Relaxed structures from a DFT study of atomic O adsorbed on 4H-SiC(000-1), with one H on each top C atom

They can include metastable forms and reference structures, such as a clean host or a free molecule. Learned potentials proposed many of the starting structures, and made any amorphous part.

A slab (C48H24OSi48), relaxed in r2SCAN+rVV10 with the first 36 atoms held:
121
Lattice="10.6518 0 0 -5.3259 9.2248 0 0 0 28" pbc="T T F"
H 0 0 5
H 5.326 0 5
H 2.663 1.537 5
H 7.989 1.537 5
H 0 3.075 5
H 5.326 3.075 5
H -2.663 4.612 5
H 2.663 4.612 5
H 0 6.15 5
H 5.326 6.15 5
H -2.663 7.687 5
H 2.663 7.687 5
Si 0 0 6.491
Si 5.326 0 6.491
Si 2.663 1.537 6.491
Si 7.989 1.537 6.491
Si 0 3.075 6.491
Si 5.326 3.075 6.491
Si -2.663 4.612 6.491
Si 2.663 4.612 6.491
Si 0 6.15 6.491
Si 5.326 6.15 6.491
Si -2.663 7.687 6.491
Si 2.663 7.687 6.491
C 3.551 0 7.114
C 8.877 0 7.114
C 0.888 1.537 7.114
C 6.213 1.537 7.114
C -1.775 3.075 7.114
C 3.551 3.075 7.114
C 0.888 4.612 7.114
C 6.213 4.612 7.114
C -1.775 6.15 7.114
C 3.551 6.15 7.114
C -4.438 7.687 7.114
C 0.888 7.687 7.114
Si 3.549 0 9.003
Si 0.885 1.541 9.005
Si 6.212 1.537 9
Si -1.775 3.076 9.006
Si 3.548 3.077 9.002
Si 0.885 4.615 9.012
Si 6.218 4.612 9.005
Si -1.772 6.149 9.012
Si 3.552 6.148 9.003
Si -4.435 7.686 9.002
Si 0.885 7.683 9.01
Si 3.551 9.223 9
C 0.002 -0.001 9.628
C 5.324 0 9.634
C 2.66 1.539 9.633
C 7.988 1.536 9.627
C 5.324 3.077 9.628
C 2.661 4.614 9.64
C 5.329 6.148 9.633
C -2.66 7.687 9.64
C 2.664 7.685 9.634
C -0.005 3.081 9.653
C -2.655 4.611 9.653
C -0.003 6.145 9.667
Si 5.325 0.005 11.514
Si 2.659 1.539 11.513
Si 7.986 1.532 11.503
Si -0.001 3.078 11.545
Si 5.319 3.078 11.505
Si -2.66 4.613 11.545
Si 2.661 4.615 11.524
Si 5.329 6.147 11.513
Si -2.66 7.687 11.524
Si 2.668 7.689 11.514
Si -5.32 9.221 11.505
Si 0.001 6.151 11.569
C 1.778 -0.001 12.146
C 7.101 0 12.132
C 4.432 1.546 12.13
C 9.758 1.523 12.133
C 1.775 3.075 12.15
C 7.091 3.063 12.133
C 4.436 4.614 12.147
C -3.55 6.15 12.15
C 4.449 7.686 12.13
C 1.783 6.157 12.167
C -0.885 7.697 12.167
C -0.883 4.62 12.25
Si 7.109 0.015 14.015
Si 9.756 1.46 14.015
Si 4.416 1.575 14.013
Si 7.038 3.03 14.015
Si 1.754 3.066 14.037
Si 4.421 4.619 14.039
Si 7.104 6.127 14.037
Si 4.481 7.687 14.014
Si -3.538 9.214 14.039
Si 1.856 6.215 14.056
Si -0.874 7.79 14.056
Si -1.005 4.409 14.159
C 5.338 0.094 14.608
C 2.659 1.536 14.627
C 7.983 1.529 14.616
C -0.011 2.939 14.627
C 5.283 3.083 14.627
C 7.876 4.536 14.627
C 2.632 4.616 14.641
C 5.326 6.146 14.627
C -2.646 7.663 14.64
C 2.738 7.745 14.608
C -5.298 9.192 14.627
C 0.239 6.565 14.936
O -0.433 5.399 15.341
H 5.334 0.097 15.707
H 2.676 1.539 15.728
H 7.98 1.523 15.717
H -0.001 2.927 15.725
H 5.299 3.066 15.727
H 7.861 4.539 15.725
H 2.635 4.611 15.742
H 5.32 6.163 15.728
H -2.652 7.664 15.741
H 2.742 7.743 15.707
H 5.331 9.198 15.727
H 0.542 7.092 15.85

A slab (C48H24OSi48), relaxed in r2SCAN+rVV10 with the first 36 atoms held:
121
Lattice="10.6518 0 0 -5.3259 9.2248 0 0 0 28" pbc="T T F"
H 0 0 5
H 5.326 0 5
H 2.663 1.537 5
H 7.989 1.537 5
H 0 3.075 5
H 5.326 3.075 5
H -2.663 4.612 5
H 2.663 4.612 5
H 0 6.15 5
H 5.326 6.15 5
H -2.663 7.687 5
H 2.663 7.687 5
Si 0 0 6.491
Si 5.326 0 6.491
Si 2.663 1.537 6.491
Si 7.989 1.537 6.491
Si 0 3.075 6.491
Si 5.326 3.075 6.491
Si -2.663 4.612 6.491
Si 2.663 4.612 6.491
Si 0 6.15 6.491
Si 5.326 6.15 6.491
Si -2.663 7.687 6.491
Si 2.663 7.687 6.491
C 3.551 0 7.114
C 8.877 0 7.114
C 0.888 1.537 7.114
C 6.213 1.537 7.114
C -1.775 3.075 7.114
C 3.551 3.075 7.114
C 0.888 4.612 7.114
C 6.213 4.612 7.114
C -1.775 6.15 7.114
C 3.551 6.15 7.114
C -4.438 7.687 7.114
C 0.888 7.687 7.114
Si 3.551 0 9.005
Si 8.877 -0.001 9.005
Si 0.888 1.537 9.006
Si 6.213 1.537 9.005
Si -1.775 3.074 9.005
Si 3.55 3.075 9.005
Si 0.888 4.612 9.006
Si 6.213 4.612 9.004
Si 3.55 6.15 9.005
Si -1.775 6.15 9.005
Si -4.438 7.688 9.005
Si 0.888 7.687 9.006
C 0 0 9.64
C 5.326 0 9.64
C 2.663 1.538 9.64
C 7.989 1.537 9.638
C 0 3.075 9.64
C 5.325 3.075 9.639
C -2.663 4.612 9.637
C 2.663 4.612 9.641
C 0 6.149 9.64
C 5.325 6.15 9.639
C -2.663 7.688 9.638
C 2.663 7.687 9.64
Si 0 0 11.524
Si 5.326 -0.001 11.524
Si 2.662 1.538 11.525
Si 7.99 1.534 11.521
Si -0.001 3.074 11.524
Si 5.324 3.074 11.521
Si 2.662 4.612 11.525
Si 7.988 4.612 11.518
Si 5.323 6.15 11.521
Si -0.001 6.151 11.524
Si -2.661 7.69 11.521
Si 2.662 7.686 11.525
C 7.1 3.074 12.144
C -3.552 6.15 12.144
C 1.776 0 12.155
C 7.101 0 12.155
C -0.888 1.537 12.154
C 4.438 1.538 12.154
C 1.774 3.075 12.156
C -0.893 4.612 12.152
C 4.439 4.612 12.156
C 1.774 6.149 12.156
C -0.888 7.687 12.154
C 4.438 7.687 12.154
Si 1.777 0.001 14.047
Si -0.887 1.539 14.048
Si 4.44 1.536 14.045
Si 1.775 3.075 14.049
Si 7.104 3.061 14.029
Si -0.88 4.612 14.041
Si 4.44 4.612 14.048
Si 1.775 6.149 14.049
Si -3.547 6.163 14.028
Si -0.887 7.685 14.048
Si 4.44 7.688 14.045
Si 1.777 9.223 14.047
C 0.002 0 14.642
C 5.328 -0.001 14.642
C 2.666 1.539 14.642
C 7.99 1.535 14.642
C 0 3.075 14.645
C 5.332 3.075 14.644
C 2.665 4.612 14.644
C 7.985 4.612 14.648
C 0.001 6.149 14.645
C 5.332 6.15 14.644
C -2.661 7.689 14.642
C 2.666 7.685 14.642
H 0 0.001 15.743
H 2.665 1.537 15.743
H 7.988 1.552 15.742
H -0.012 3.084 15.745
H 5.322 3.051 15.746
H 2.661 4.612 15.745
H -0.012 6.14 15.745
H 5.322 6.172 15.746
H -2.664 7.672 15.742
H 2.665 7.687 15.743
H 0 9.223 15.743
O -2.624 4.613 16.124
H 7.115 4.613 16.434
